Relaxed structures from a DFT study of a Ga dangling bond (backed by two As and one O) near the interface of Al2O3 on Ga-terminated GaAs(001)

They can include metastable forms and reference structures, such as a clean host or a free molecule. Learned potentials proposed many of the starting structures, and made any amorphous part.

A reaction's end (Al56As48Ga56H2O95, charge +1, net moment 1 μB), relaxed in HSE06:
257
Lattice="11.3358 0 0 0 11.3358 0 -0.0466 0.1965 31.2178" pbc="T T T"
Ga 8.668 8.7 0.149
Ga 8.161 2.746 0.246
O 1.73 4.087 0.247
Ga 2.57 8.825 0.222
Ga 5.799 5.503 0.313
Ga 0.133 11.255 0.31
Ga 5.263 0.473 0.479
Ga 2.861 2.904 0.972
As 9.813 4.294 1.379
As 1.256 7.153 1.466
As 7.067 7.268 1.481
As 4.101 10.056 1.702
As 9.896 10.055 1.739
As 1.337 1.334 1.919
As 6.962 1.464 1.87
As 4.37 4.445 1.95
Ga 8.461 5.743 2.906
Ga 11.219 2.972 2.98
Ga 2.691 5.847 3.023
Ga 11.297 8.532 3.046
Ga 5.611 8.606 2.993
Ga 8.449 0.046 3.186
Ga 5.702 2.969 3.325
Ga 2.788 11.347 3.295
As 1.329 4.352 4.443
As 9.85 7.124 4.442
As 9.848 1.565 4.5
As 4.163 7.227 4.455
As 7 9.959 4.526
As 4.206 1.51 4.611
As 7.139 4.437 4.563
As 1.324 9.921 4.581
Ga 11.26 0.102 5.905
Ga 2.737 2.951 5.932
Ga 5.593 5.806 5.887
Ga 11.271 5.751 5.9
Ga 8.446 8.537 5.904
Ga 5.629 0.076 5.98
Ga 8.477 2.954 5.969
Ga 2.789 8.576 5.974
As 1.341 1.502 7.348
As 4.194 4.369 7.316
As 9.854 9.998 7.312
As 7.047 1.525 7.36
As 9.886 4.352 7.376
As 1.353 7.156 7.353
As 7.01 7.172 7.356
As 4.194 10.006 7.38
Ga 2.768 0.09 8.784
Ga 8.465 0.085 8.753
Ga 5.599 2.944 8.758
Ga 11.271 2.912 8.786
Ga 8.431 5.749 8.777
Ga 2.79 5.765 8.766
Ga 5.614 8.598 8.794
Ga 11.28 8.606 8.763
As 1.372 4.336 10.149
As 4.2 1.51 10.174
As 9.86 1.482 10.205
As 7.019 4.334 10.208
As 4.181 7.194 10.203
As 9.844 7.19 10.167
As 1.361 10.006 10.218
As 7.052 10.024 10.17
Ga 11.299 5.772 11.545
Ga 5.641 0.098 11.592
Ga 2.756 2.917 11.577
Ga 8.409 2.868 11.636
Ga 5.613 5.793 11.624
Ga 8.441 8.607 11.612
Ga 11.291 0.096 11.659
Ga 2.776 8.595 11.684
As 9.903 4.318 12.918
As 4.153 4.349 12.952
As 1.329 7.129 13.045
As 6.992 7.257 13.041
As 4.261 10.042 13.033
As 1.382 1.535 13.053
As 6.997 1.463 13.102
As 9.88 9.978 13.05
Ga 8.496 5.763 14.255
Ga 5.487 2.95 14.42
Ga 2.893 0.163 14.453
Ga 11.286 2.994 14.451
Ga 2.782 5.71 14.461
Ga 11.306 8.585 14.511
Ga 8.437 11.315 14.506
Ga 5.554 8.622 14.598
As 6.993 4.45 15.579
As 9.879 1.495 15.794
As 9.836 7.05 15.833
As 1.585 9.959 15.78
As 4.007 7.216 15.885
As 4.12 1.65 15.999
As 1.366 4.322 15.965
As 7.088 9.959 16.087
Ga 8.227 2.897 16.905
Ga 0.229 0.196 16.991
Ga 5.618 5.837 17.056
Ga 5.824 0.406 17.246
Ga 0.166 5.986 17.345
Ga 8.2 8.025 17.363
Ga 2.38 2.725 17.63
Ga 2.627 8.613 17.746
O 7.007 1.782 17.888
O 0.895 7.695 17.915
H 5.011 4.763 18.026
O 6.655 7.172 17.96
O 1.297 1.234 18.192
O 11.176 10.411 18.435
O 8.712 3.696 18.463
O 4.306 8.4 18.645
O 4.797 11.243 18.702
Al 11.089 8.708 18.827
O 11.256 5.082 18.929
O 9.416 8.014 18.866
O 2.833 3.888 19.01
O 2.331 9.988 19.226
Al 7.544 2.437 19.511
Al 5.804 7.618 19.56
Al 1.12 11.291 19.574
Al 10.027 3.878 19.694
Al 4.046 9.755 19.806
Al 5.207 0.797 20.128
O 6.382 3.781 20.077
Al 4.379 4.049 20.102
Al 1.376 4.759 20.146
O 4.908 6.051 20.222
O 6.919 0.762 20.321
O 9.134 2.307 20.314
O 1.878 6.603 20.296
O 0.342 3.173 20.355
O 7.333 6.908 20.404
O 6.067 9.315 20.43
Al 8.87 7.69 20.593
O -0.028 8.6 20.596
O 4.348 2.237 20.707
Al 7.226 5.197 20.815
O 10.896 11.278 20.781
O 9.038 4.917 20.865
O 1.854 0.888 21.005
Al 3.462 6.692 21.056
O 8.73 9.371 21.111
O 3.853 8.439 21.162
Al 7.326 10.505 21.211
O 4.277 11.023 21.19
O 3.071 4.656 21.286
Al 9.736 1.125 21.36
Al 0.566 7.076 21.421
Al 10.394 9.801 21.603
Al 0.894 2.209 21.675
O 0.295 5.298 21.651
Al 3.381 1.191 21.836
O 9.882 7.14 22.052
O 8.564 0.24 22.229
Al 5.023 9.264 22.268
Al 9.983 5.267 22.399
O 6.75 5.201 22.528
O 10.764 1.848 22.622
O 2.167 2.733 22.821
O 6.469 10.324 22.844
O 3.544 6.557 22.921
Al 2.98 4.476 23.044
O 1.048 7.684 23.023
O 6.042 7.869 23.044
O 6.671 2.108 23.271
O 9.017 3.856 23.316
Al 5.388 6.183 23.338
O 10.747 9.686 23.332
O 3.986 0.848 23.466
Al 7.226 3.793 23.515
O 4.627 4.379 23.627
O 3.721 9.401 23.605
Al 7.66 0.344 23.762
Al 10.649 7.622 23.835
Al 2.642 7.92 23.804
Al 9.836 2.459 24.004
O 10.63 5.827 24.026
Al 7.141 8.855 24.1
O 1.488 0.679 24.278
Al 5.336 1.613 24.285
Al 0.379 10.659 24.48
Al 3.079 10.892 24.461
Al 1.533 2.563 24.616
O 2.021 4.433 24.559
O 8.245 10.186 24.571
O 8.774 7.81 24.688
O 8.76 1.392 24.841
O 11.155 3.083 24.957
O 1.764 9.682 25.015
O 5.302 6.283 25.089
O 6.424 0.493 25.215
O 6.815 4.211 25.16
Al 5.008 4.454 25.417
Al 10.87 4.802 25.396
O 4.676 2.646 25.519
O 2.317 7.179 25.474
Al 9.481 9.381 25.508
O 11.019 8.173 25.574
O 6.115 8.952 25.629
O 10.607 10.774 25.831
O 3.99 11.392 25.937
Al 2.241 5.456 26.014
Al 1.331 8.461 26.235
O 9.393 5.129 26.329
Al 7.79 1.15 26.419
O 2.024 2.293 26.375
Al 5.856 7.33 26.35
Al 5.649 10.52 26.373
Al 8.964 7.095 26.504
Al 3.701 1.725 26.601
O 3.749 4.866 26.645
Al 7.607 4.569 26.714
O 0.623 5.228 26.734
O 7.343 6.502 26.823
O 7.921 2.779 27.038
O 8.878 8.905 27.101
O 4.61 7.234 27.588
Al 10.534 11.082 27.558
O 6.677 11.492 27.613
O 9.07 0.68 27.802
Al 0.859 2.294 27.774
O 6.044 4.528 27.789
O 2.086 9.016 27.754
O 4.83 9.837 27.848
O 0.693 0.552 28.026
O 10.673 3.159 27.989
O 9.951 6.911 27.993
Al 10.405 5.169 28.086
O 4.348 1.676 28.215
Al 4.504 5.538 28.257
Al 9.012 2.655 28.422
Al 3.744 8.54 28.389
O 11.009 9.696 28.512
O 8.621 4.512 28.734
Al 9.663 8.541 28.758
Al 4.835 11.316 28.763
Al 1.424 10.354 28.912
O 1.858 2.83 29.12
O 3.04 5.366 29.123
Al 7.695 11.455 29.209
Al 6.948 4.862 29.275
O 3.025 11.289 29.285
Al 3.135 1.712 29.527
O 0.1 5.339 29.576
O 5.686 6.033 29.725
O 8.424 9.844 29.713
Al 1.714 4.569 29.788
O 8.293 1.85 29.875
O 3.511 8.477 30.065
O 6.01 11.454 30.08
H 10.765 0.972 30.407
O 9.784 7.723 30.465
O 1.178 10.151 30.7
O 6.911 4.233 30.913
O 3.93 1.964 31.054
Ga 10.858 6.257 31.122

A reaction's end (Al56As48Ga56H2O95, charge +1, net moment 1 μB), relaxed in HSE06:
257
Lattice="11.3358 0 0 0 11.3358 0 -0.0466 0.1965 31.2178" pbc="T T T"
O 1.756 4.103 0.242
Ga 8.667 8.702 0.162
Ga 2.566 8.825 0.235
Ga 8.164 2.747 0.256
Ga 5.8 5.497 0.329
Ga 0.131 11.257 0.322
Ga 5.265 0.475 0.488
Ga 2.869 2.91 0.978
As 9.816 4.292 1.386
As 1.259 7.149 1.473
As 7.071 7.265 1.483
As 4.105 10.055 1.705
As 9.899 10.054 1.746
As 1.345 1.337 1.917
As 6.969 1.46 1.874
As 4.378 4.439 1.965
Ga 8.467 5.741 2.915
Ga 11.228 2.969 2.987
Ga 2.698 5.843 3.032
Ga 5.618 8.605 2.995
Ga 11.304 8.53 3.054
Ga 8.456 0.043 3.194
Ga 5.713 2.964 3.336
Ga 2.795 11.349 3.298
As 1.34 4.346 4.449
As 9.86 7.12 4.447
As 9.86 1.56 4.501
As 4.178 7.222 4.452
As 7.01 9.954 4.529
As 4.217 1.504 4.617
As 7.151 4.432 4.57
As 1.336 9.918 4.583
Ga 11.275 0.098 5.902
Ga 2.752 2.946 5.934
Ga 11.283 5.745 5.901
Ga 5.605 5.804 5.885
Ga 8.459 8.533 5.905
Ga 5.644 0.073 5.981
Ga 8.495 2.949 5.968
Ga 2.808 8.57 5.965
As 1.356 1.495 7.349
As 4.21 4.366 7.317
As 1.379 7.147 7.346
As 9.873 9.995 7.311
As 7.067 1.52 7.361
As 9.902 4.343 7.379
As 7.024 7.166 7.358
As 4.214 9.993 7.377
Ga 8.489 0.082 8.744
Ga 5.622 2.945 8.743
Ga 11.314 8.602 8.738
Ga 2.788 0.075 8.762
Ga 11.289 2.905 8.78
Ga 8.444 5.739 8.763
Ga 2.805 5.754 8.762
Ga 5.637 8.594 8.789
As 4.23 1.491 10.145
As 9.889 7.172 10.134
As 9.881 1.477 10.211
As 1.397 4.314 10.157
As 7.034 4.333 10.214
As 4.2 7.188 10.203
As 1.382 10.002 10.214
As 7.089 10.014 10.17
Ga 2.789 2.868 11.543
Ga 11.308 5.749 11.522
Ga -0.017 0.092 11.646
Ga 5.681 0.108 11.557
Ga 8.431 2.869 11.62
Ga 5.625 5.79 11.612
Ga 8.515 8.592 11.563
Ga 2.799 8.59 11.656
As 4.151 4.315 12.927
As 9.914 4.316 12.932
As 1.317 7.139 13.025
As 7.068 7.259 12.996
As 4.279 10.07 12.998
As 1.415 1.515 13.065
As 7.016 1.471 13.101
As 9.915 9.969 13.05
Ga 8.497 5.751 14.27
Ga -0.021 2.986 14.426
Ga 5.511 2.958 14.407
Ga 2.688 5.634 14.368
Ga 2.942 0.159 14.451
Ga 11.305 8.558 14.513
Ga 5.701 8.729 14.465
Ga 8.476 11.327 14.47
H 5.223 6.093 14.789
As 7.055 4.375 15.646
As 4.32 7.01 15.601
As 9.969 1.44 15.781
As 1.67 9.882 15.787
As 9.825 7.055 15.862
As 4.144 1.659 15.999
As 1.359 4.322 15.988
As 7.126 9.995 16.08
Ga 8.329 2.816 16.893
Ga 0.31 0.148 16.982
Ga 5.842 0.42 17.23
Ga 5.69 5.717 17.246
Ga 0.151 5.994 17.35
Ga 8.18 8.062 17.363
Ga 2.415 2.718 17.616
O 7.06 1.753 17.88
Ga 2.481 8.784 17.907
O 6.637 7.226 17.98
O 0.864 7.72 17.968
O 1.323 1.226 18.203
O 11.204 10.403 18.45
O 8.746 3.673 18.451
O 4.216 8.436 18.535
O 4.795 11.288 18.696
O 11.26 5.092 18.941
O 9.37 8.017 18.896
Al 11.022 8.712 18.858
O 2.885 3.894 18.987
O 2.345 10.049 19.336
Al 7.561 2.446 19.489
Al 5.758 7.643 19.559
Al 1.094 11.327 19.612
Al 10.03 3.89 19.701
Al 4.131 9.794 19.763
O 6.367 3.79 20.026
Al 5.213 0.829 20.131
Al 4.354 4.041 20.124
O 4.853 6.002 20.128
Al 1.359 4.777 20.16
O 6.921 0.795 20.323
O 9.126 2.338 20.345
O 1.863 6.625 20.315
O 6.091 9.372 20.29
O 0.351 3.183 20.365
O 7.263 6.917 20.439
Al 8.812 7.689 20.615
O 11.288 8.616 20.616
O 4.339 2.246 20.738
Al 7.203 5.193 20.807
O 10.873 11.291 20.786
O 9.015 4.943 20.85
O 1.838 0.903 21.042
Al 3.458 6.671 21.044
O 3.999 8.389 21.076
O 8.704 9.373 21.123
Al 7.312 10.52 21.181
O 4.298 11.024 21.187
O 3.038 4.659 21.299
Al 9.723 1.143 21.375
Al 0.539 7.089 21.43
O 0.265 5.311 21.65
Al 10.363 9.815 21.617
Al 0.887 2.232 21.704
Al 3.381 1.17 21.841
O 9.845 7.147 22.062
O 8.552 0.243 22.226
Al 5.005 9.265 22.294
Al 9.954 5.277 22.402
O 6.706 5.185 22.513
O 10.752 1.861 22.635
O 6.454 10.315 22.812
O 2.146 2.752 22.855
O 3.531 6.584 22.907
O 1.021 7.685 23.033
O 6.031 7.871 23.049
Al 2.947 4.477 23.065
O 6.645 2.108 23.269
O 8.992 3.861 23.304
O 10.729 9.693 23.339
Al 5.365 6.186 23.352
O 3.971 0.838 23.469
Al 7.202 3.791 23.515
O 4.595 4.398 23.64
O 3.673 9.4 23.567
Al 7.646 0.346 23.758
Al 10.618 7.625 23.845
Al 2.605 7.917 23.825
Al 9.816 2.473 24.012
O 10.608 5.828 24.027
Al 7.138 8.846 24.106
O 1.472 0.68 24.29
Al 5.318 1.605 24.293
Al 0.363 10.66 24.489
Al 3.054 10.894 24.465
Al 1.511 2.572 24.638
O 1.989 4.455 24.579
O 8.23 10.187 24.563
O 8.757 7.814 24.689
O 8.743 1.394 24.834
O 11.133 3.093 24.968
O 1.749 9.674 25.017
O 5.287 6.291 25.096
O 6.41 0.487 25.207
O 6.802 4.219 25.158
Al 4.997 4.457 25.43
Al 10.861 4.815 25.405
O 4.658 2.646 25.518
O 2.299 7.182 25.489
Al 9.462 9.387 25.517
O 10.999 8.175 25.579
O 6.099 8.956 25.625
O 10.591 10.777 25.837
O 3.976 11.391 25.932
Al 2.225 5.462 26.045
O 9.379 5.14 26.328
Al 1.308 8.463 26.252
Al 7.782 1.147 26.421
O 2.009 2.298 26.385
Al 5.845 7.337 26.358
Al 5.641 10.524 26.382
Al 8.951 7.097 26.516
Al 3.686 1.724 26.607
O 3.738 4.865 26.648
Al 7.597 4.572 26.72
O 0.603 5.239 26.749
O 7.329 6.507 26.824
O 7.909 2.779 27.029
O 8.859 8.906 27.104
O 4.601 7.24 27.592
Al 10.526 11.088 27.567
O 6.68 11.488 27.604
O 9.065 0.689 27.798
Al 0.845 2.298 27.79
O 6.025 4.53 27.78
O 2.074 9.021 27.759
O 4.815 9.842 27.849
O 0.685 0.555 28.031
O 10.659 3.163 27.994
O 9.935 6.916 28.001
Al 10.388 5.174 28.099
O 4.336 1.67 28.217
Al 4.483 5.545 28.263
Al 8.998 2.653 28.42
Al 3.731 8.541 28.395
O 11 9.694 28.507
O 8.596 4.514 28.717
Al 9.648 8.547 28.772
Al 4.809 11.309 28.782
Al 1.412 10.352 28.926
O 1.854 2.841 29.122
O 2.983 5.411 29.074
Al 7.682 11.456 29.215
Al 6.923 4.849 29.276
O 3.008 11.294 29.294
Al 3.125 1.718 29.537
O 0.076 5.335 29.588
O 5.648 6.005 29.732
O 8.419 9.846 29.715
Al 1.699 4.584 29.787
O 8.28 1.851 29.871
O 3.507 8.493 30.069
O 6.001 11.451 30.078
H 10.768 0.968 30.408
O 9.78 7.728 30.47
O 1.167 10.144 30.706
O 6.913 4.232 30.916
O 3.937 1.97 31.052
Ga 10.851 6.262 31.14
